Relaxed crystal structures

CrSb3(PO4)6 (R3), relaxed in r2SCAN+U:
{"group": "R3", "cell": {"a": 8.295, "c": 22.232}, "sites": [["Cr", "3a", 0, 0, 0.0054], ["Sb", "3a", 0, 0, 0.2145], ["Sb", "3a", 0, 0, 0.5], ["Sb", "3a", 0, 0, 0.7086], ["P", "9b", 0.0033, 0.2853, 0.1051], ["P", "9b", 0.0016, 0.7127, 0.6085], ["O", "9b", 0.0819, 0.22, 0.7594], ["O", "9b", -0.001, 0.8029, 0.5479], ["O", "9b", 0.0819, 0.2197, 0.0568], ["O", "9b", -0.0271, 0.8034, 0.2687], ["O", "9b", 0.1434, 0.4611, 0.8332], ["O", "9b", 0.1978, 0.7527, 0.3244], ["O", "9b", 0.1938, 0.7527, 0.6223], ["O", "9b", 0.1314, 0.4969, 0.114]]}

MnP2O6 (C2/c), relaxed in r2SCAN+U:
{"group": "C2/c", "cell": {"a": 10.006, "b": 9.149, "c": 4.984, "beta": 106.97}, "sites": [["Mn", "4e", 0, 0.122, 0.25], ["P", "8f", 0.2145, 0.4128, 0.2369], ["O", "8f", 0.1293, 0.0707, 0.6692], ["O", "8f", 0.1531, 0.2642, 0.1955], ["O", "8f", 0.1508, 0.4966, 0.4546]]}

TiP2O7 (P21), relaxed in r2SCAN+U:
{"group": "P2_1", "cell": {"a": 4.855, "b": 8.003, "c": 7.01, "beta": 105.84}, "sites": [["Ti", "2a", 0.2135, 0, 0.2301], ["P", "2a", 0.2397, 0.7396, 0.6121], ["P", "2a", 0.3907, 0.3159, 0.0044], ["O", "2a", 0.0239, 0.1852, 0.3288], ["O", "2a", 0.1599, 0.8459, 0.4265], ["O", "2a", 0.1514, 0.443, 0.9521], ["O", "2a", 0.2809, 0.1403, 0.0196], ["O", "2a", 0.4179, 0.8234, 0.134], ["O", "2a", 0.4196, 0.8645, 0.7782], ["O", "2a", 0.4315, 0.5922, 0.5986]]}
